Relaxed point defects in PbCdTl2Cs4Hg8S16 (F222)

Each is one defect in a periodic cell, named by the atoms that it adds and removes. Nearby atoms may have rearranged, and its site needn't be the most stable one. Unless it was free, the lattice is the bulk crystal's, which may come from another functional.

One interstitial Ag atom (AgCd2Cs8Hg16Pb2S32Tl4, net moment 1 μB), relaxed in r2SCAN with the lattice free:
65
Lattice="8.2805 0.0503 9.2159 -8.2112 0.0107 9.1522 0.0365 -13.447 18.3242" pbc="T T T"
S 2.704 -1.786 6.176
Hg -4.039 -0.055 6.158
Hg -0.008 -3.253 7.599
S -1.401 -1.362 7.804
Ag -1.991 -1.47 10.14
S -6.791 -1.498 10.607
S -1.315 -5.052 10.771
Hg 0.29 -3.326 10.849
S 1.661 -1.431 10.753
S 2.812 -4.907 12.193
Hg 4.154 -0.016 12.153
S 5.638 -1.836 12.278
S -2.681 -1.666 12.421
Cs 0.049 -6.742 13.721
Tl 4.186 -3.385 13.731
Tl -4.217 -3.361 13.811
S 2.726 -8.658 15.245
S -2.589 -4.725 15.219
Hg 4.115 -6.767 15.326
S 5.57 -4.922 15.258
S 2.797 -1.853 15.275
Hg -3.931 -6.653 15.367
S 1.377 -5.221 16.645
S -6.762 -5.072 16.638
Hg 0.006 -10.015 16.693
Hg 0.067 -3.31 16.683
S -1.4 -8.171 16.757
S -1.313 -1.373 16.852
Cs 4.005 -3.667 18.186
Cs -4.051 -10.051 18.272
Cd 0.027 -6.671 18.283
Cs -4.017 -3.353 18.349
S -1.272 -11.898 19.828
S 1.524 -8.109 19.801
Hg 0.153 -9.981 19.901
S -6.707 -8.243 19.885
S -1.359 -5.191 19.861
Hg 0.008 -3.319 19.925
Hg -3.94 -6.74 21.251
Hg 4.101 -6.629 21.325
S 2.717 -11.414 21.443
S -2.563 -8.642 21.355
S 5.563 -8.457 21.391
S 2.735 -4.708 21.388
Tl -4.024 -10.11 22.873
Cs 0.085 -6.692 22.851
Cs 0.052 -13.405 22.972
Tl 4.193 -9.94 22.977
S 5.61 -11.515 24.431
S -2.644 -11.591 24.451
S 2.847 -8.402 24.516
Hg 4.123 -13.329 24.561
Hg 0.122 -10.092 25.82
S -1.353 -8.267 25.837
S 1.611 -11.891 25.876
S -6.752 -11.894 25.96
Pb -8.133 -13.4 27.462
Cs -3.982 -10.037 27.519
Pb 0.089 -6.656 27.471
Cd 0.395 -13.282 27.564
S -1.26 -11.921 29.021
Hg 0.14 -10.056 29.139
S 2.852 -11.534 30.523
Hg -4.046 -13.23 30.55
Cs 0.173 -13.331 32.039
